Relaxed structures from a DFT study of MoCl2 adsorbed on Mo(110)

They can include metastable forms and reference structures, such as a clean host or a free molecule. Learned potentials proposed many of the starting structures, and made any amorphous part.

A slab (Cl2Mo65), relaxed in rev-vdW-DF2 with the first 32 atoms held:
67
Lattice="10.9074 0 0 -3.6358 10.2836 0 0 0 22.5" pbc="T T F"
Mo 0 0 6
Mo 2.727 0 6
Mo 5.454 0 6
Mo 8.181 0 6
Mo -0.909 2.571 6
Mo 1.818 2.571 6
Mo 4.545 2.571 6
Mo 7.272 2.571 6
Mo -1.818 5.142 6
Mo 0.909 5.142 6
Mo 3.636 5.142 6
Mo 6.363 5.142 6
Mo -2.727 7.713 6
Mo 0 7.713 6
Mo 2.727 7.713 6
Mo 5.454 7.713 6
Mo 0.909 1.285 8.226
Mo 3.636 1.285 8.226
Mo 6.363 1.285 8.226
Mo 9.089 1.285 8.226
Mo 0 3.856 8.226
Mo 2.727 3.856 8.226
Mo 5.454 3.856 8.226
Mo 8.181 3.856 8.226
Mo -0.909 6.427 8.226
Mo 1.818 6.427 8.226
Mo 4.545 6.427 8.226
Mo 7.272 6.427 8.226
Mo -1.818 8.998 8.226
Mo 0.909 8.998 8.226
Mo 3.636 8.998 8.226
Mo 6.363 8.998 8.226
Mo 7.25 2.554 10.448
Mo -2.7 7.745 10.421
Mo 0.007 7.724 10.448
Mo -0.001 0.009 10.457
Mo 2.731 0.013 10.472
Mo -0.905 2.574 10.46
Mo 1.807 2.581 10.467
Mo 4.529 2.562 10.456
Mo 0.892 5.149 10.471
Mo 3.642 5.137 10.486
Mo 6.354 5.117 10.472
Mo -1.823 5.162 10.467
Mo 2.731 7.703 10.459
Mo 5.46 7.717 10.465
Mo 1.823 10.277 10.468
Mo 4.546 10.278 10.456
Mo 9.097 1.234 12.6
Mo 0.903 1.287 12.613
Mo 3.639 1.281 12.584
Mo 6.358 1.274 12.602
Mo 2.679 3.874 12.596
Mo 1.792 6.44 12.6
Mo 7.254 6.514 12.597
Mo -1.827 8.99 12.576
Mo 0.905 8.99 12.599
Mo 3.646 8.954 12.618
Mo 6.346 9.042 12.624
Mo 0.035 3.806 12.653
Mo 5.543 3.816 12.719
Mo 8.188 3.785 12.65
Mo -0.925 6.443 12.655
Mo 4.461 6.468 12.687
Mo 7.051 5.083 14.499
Cl -1.328 4.852 14.713
Cl 4.638 4.978 14.823

A slab (Cl2Mo65), relaxed in rev-vdW-DF2 with the first 32 atoms held:
67
Lattice="10.9074 0 0 -3.6358 10.2836 0 0 0 22.5" pbc="T T F"
Mo 0 0 6
Mo 2.727 0 6
Mo 5.454 0 6
Mo 8.181 0 6
Mo -0.909 2.571 6
Mo 1.818 2.571 6
Mo 4.545 2.571 6
Mo 7.272 2.571 6
Mo -1.818 5.142 6
Mo 0.909 5.142 6
Mo 3.636 5.142 6
Mo 6.363 5.142 6
Mo -2.727 7.713 6
Mo 0 7.713 6
Mo 2.727 7.713 6
Mo 5.454 7.713 6
Mo 0.909 1.285 8.226
Mo 3.636 1.285 8.226
Mo 6.363 1.285 8.226
Mo 9.089 1.285 8.226
Mo 0 3.856 8.226
Mo 2.727 3.856 8.226
Mo 5.454 3.856 8.226
Mo 8.181 3.856 8.226
Mo -0.909 6.427 8.226
Mo 1.818 6.427 8.226
Mo 4.545 6.427 8.226
Mo 7.272 6.427 8.226
Mo -1.818 8.998 8.226
Mo 0.909 8.998 8.226
Mo 3.636 8.998 8.226
Mo 6.363 8.998 8.226
Mo 2.755 0.032 10.421
Mo 5.462 0.011 10.449
Mo 9.069 5.125 10.449
Mo 0.007 0.004 10.465
Mo -0.908 2.566 10.456
Mo 1.818 2.58 10.457
Mo 4.55 2.584 10.471
Mo 7.277 2.565 10.468
Mo 0.913 5.145 10.46
Mo 6.348 5.133 10.456
Mo 3.626 5.152 10.467
Mo -0.004 7.733 10.467
Mo 2.711 7.72 10.471
Mo 5.462 7.708 10.485
Mo 8.173 7.689 10.471
Mo 4.55 10.274 10.46
Mo 9.101 1.242 12.617
Mo 0.894 1.329 12.623
Mo 3.629 1.278 12.575
Mo 6.361 1.279 12.6
Mo 0.009 3.805 12.6
Mo 8.178 3.846 12.602
Mo 2.722 3.859 12.613
Mo 5.459 3.853 12.584
Mo -0.9 6.356 12.649
Mo 4.499 6.446 12.597
Mo 3.613 9.011 12.599
Mo -1.832 9.086 12.597
Mo 1.855 6.378 12.653
Mo 7.361 6.388 12.718
Mo 0.895 9.014 12.656
Mo 6.284 9.037 12.687
Mo -2.036 7.652 14.498
Cl 0.492 7.415 14.712
Cl 6.46 7.555 14.829

A slab (Cl2Mo65), relaxed in rev-vdW-DF2 with the first 32 atoms held:
67
Lattice="10.9074 0 0 -3.6358 10.2836 0 0 0 22.5" pbc="T T F"
Mo 0 0 6
Mo 2.727 0 6
Mo 5.454 0 6
Mo 8.181 0 6
Mo -0.909 2.571 6
Mo 1.818 2.571 6
Mo 4.545 2.571 6
Mo 7.272 2.571 6
Mo -1.818 5.142 6
Mo 0.909 5.142 6
Mo 3.636 5.142 6
Mo 6.363 5.142 6
Mo -2.727 7.713 6
Mo 0 7.713 6
Mo 2.727 7.713 6
Mo 5.454 7.713 6
Mo 0.909 1.285 8.226
Mo 3.636 1.285 8.226
Mo 6.363 1.285 8.226
Mo 9.089 1.285 8.226
Mo 0 3.856 8.226
Mo 2.727 3.856 8.226
Mo 5.454 3.856 8.226
Mo 8.181 3.856 8.226
Mo -0.909 6.427 8.226
Mo 1.818 6.427 8.226
Mo 4.545 6.427 8.226
Mo 7.272 6.427 8.226
Mo -1.818 8.998 8.226
Mo 0.909 8.998 8.226
Mo 3.636 8.998 8.226
Mo 6.363 8.998 8.226
Mo 0.017 0.023 10.431
Mo 3.619 5.119 10.431
Mo 1.818 2.571 10.472
Mo 4.549 2.572 10.465
Mo 7.272 2.571 10.458
Mo 9.995 2.57 10.465
Mo 0.908 5.146 10.465
Mo 6.352 5.146 10.474
Mo 9.084 5.146 10.463
Mo 0 7.713 10.458
Mo 2.734 7.704 10.475
Mo 5.454 7.713 10.461
Mo 8.173 7.722 10.475
Mo -0.909 10.28 10.465
Mo 1.824 10.279 10.463
Mo 4.556 10.28 10.475
Mo 0.905 1.278 12.588
Mo 3.636 1.286 12.603
Mo 6.362 1.291 12.601
Mo 9.09 1.304 12.603
Mo 5.454 3.838 12.603
Mo 0 3.857 12.602
Mo 2.732 3.862 12.587
Mo 8.181 3.852 12.602
Mo -0.904 6.429 12.602
Mo 1.801 6.422 12.603
Mo 4.544 6.426 12.649
Mo -1.801 9.005 12.603
Mo 0.904 8.998 12.602
Mo 6.363 8.999 12.65
Mo 7.349 6.373 12.713
Mo 3.56 9.052 12.712
Mo 5.453 7.712 14.541
Cl 7.309 6.401 15.244
Cl 3.599 9.025 15.243

A slab (Cl2Mo65), relaxed in rev-vdW-DF2 with the first 32 atoms held:
67
Lattice="10.9074 0 0 -3.6358 10.2836 0 0 0 22.5" pbc="T T F"
Mo 0 0 6
Mo 2.727 0 6
Mo 5.454 0 6
Mo 8.181 0 6
Mo -0.909 2.571 6
Mo 1.818 2.571 6
Mo 4.545 2.571 6
Mo 7.272 2.571 6
Mo -1.818 5.142 6
Mo 0.909 5.142 6
Mo 3.636 5.142 6
Mo 6.363 5.142 6
Mo -2.727 7.713 6
Mo 0 7.713 6
Mo 2.727 7.713 6
Mo 5.454 7.713 6
Mo 0.909 1.285 8.226
Mo 3.636 1.285 8.226
Mo 6.363 1.285 8.226
Mo 9.089 1.285 8.226
Mo 0 3.856 8.226
Mo 2.727 3.856 8.226
Mo 5.454 3.856 8.226
Mo 8.181 3.856 8.226
Mo -0.909 6.427 8.226
Mo 1.818 6.427 8.226
Mo 4.545 6.427 8.226
Mo 7.272 6.427 8.226
Mo -1.818 8.998 8.226
Mo 0.909 8.998 8.226
Mo 3.636 8.998 8.226
Mo 6.363 8.998 8.226
Mo 2.766 0.032 10.417
Mo 9.076 5.124 10.441
Mo -0.001 0.002 10.461
Mo 5.47 -0.001 10.459
Mo 1.816 2.582 10.458
Mo 4.552 2.586 10.47
Mo 7.271 2.559 10.47
Mo 9.999 2.564 10.452
Mo 0.905 5.147 10.464
Mo 6.35 5.13 10.457
Mo 3.633 5.151 10.466
Mo -0.008 7.74 10.47
Mo 2.712 7.725 10.468
Mo 5.461 7.711 10.488
Mo 8.165 7.676 10.462
Mo 4.555 10.272 10.465
Mo 9.109 1.244 12.617
Mo 3.639 1.293 12.558
Mo 6.365 1.279 12.593
Mo 0.879 1.354 12.619
Mo 0.012 3.818 12.617
Mo 2.738 3.857 12.614
Mo 5.458 3.858 12.596
Mo 8.189 3.862 12.58
Mo 1.819 6.39 12.608
Mo 4.516 6.422 12.58
Mo 3.622 8.985 12.61
Mo -1.817 9.113 12.55
Mo -0.89 6.357 12.654
Mo 7.322 6.393 12.68
Mo 6.293 9.016 12.691
Mo 0.928 8.958 12.752
Mo -1.56 7.878 14.499
Cl 6.933 7.623 14.886
Cl 0.56 8.728 15.257

A slab (Cl2Mo65), relaxed in rev-vdW-DF2 with the first 32 atoms held:
67
Lattice="10.9074 0 0 -3.6358 10.2836 0 0 0 22.5" pbc="T T F"
Mo 0 0 6
Mo 2.727 0 6
Mo 5.454 0 6
Mo 8.181 0 6
Mo -0.909 2.571 6
Mo 1.818 2.571 6
Mo 4.545 2.571 6
Mo 7.272 2.571 6
Mo -1.818 5.142 6
Mo 0.909 5.142 6
Mo 3.636 5.142 6
Mo 6.363 5.142 6
Mo -2.727 7.713 6
Mo 0 7.713 6
Mo 2.727 7.713 6
Mo 5.454 7.713 6
Mo 0.909 1.285 8.226
Mo 3.636 1.285 8.226
Mo 6.363 1.285 8.226
Mo 9.089 1.285 8.226
Mo 0 3.856 8.226
Mo 2.727 3.856 8.226
Mo 5.454 3.856 8.226
Mo 8.181 3.856 8.226
Mo -0.909 6.427 8.226
Mo 1.818 6.427 8.226
Mo 4.545 6.427 8.226
Mo 7.272 6.427 8.226
Mo -1.818 8.998 8.226
Mo 0.909 8.998 8.226
Mo 3.636 8.998 8.226
Mo 6.363 8.998 8.226
Mo 6.351 5.15 10.442
Mo 0.01 7.704 10.447
Mo 2.721 7.717 10.446
Mo 1.829 10.277 10.447
Mo 8.186 0.002 10.46
Mo 10.9 0.015 10.471
Mo 1.802 2.573 10.471
Mo 4.535 2.551 10.459
Mo 7.272 2.576 10.472
Mo 9.99 2.577 10.467
Mo 0.909 5.136 10.46
Mo 3.626 5.105 10.456
Mo 9.085 5.139 10.472
Mo -2.712 7.728 10.459
Mo 5.485 7.734 10.456
Mo -0.905 10.281 10.483
Mo 6.4 1.25 12.606
Mo 0.9 1.292 12.605
Mo 3.65 1.26 12.552
Mo 9.109 1.271 12.621
Mo 0.02 3.843 12.621
Mo 8.189 3.85 12.645
Mo -0.863 6.404 12.606
Mo 1.769 6.457 12.617
Mo 4.455 6.491 12.597
Mo -1.789 8.993 12.552
Mo 0.925 8.987 12.621
Mo 3.592 9.034 12.617
Mo 5.53 3.822 12.679
Mo 2.695 3.907 12.66
Mo 7.33 6.367 12.679
Mo 6.304 9.012 12.66
Mo 5.542 5.722 14.526
Cl 4.199 3.68 14.843
Cl 7.019 7.668 14.843
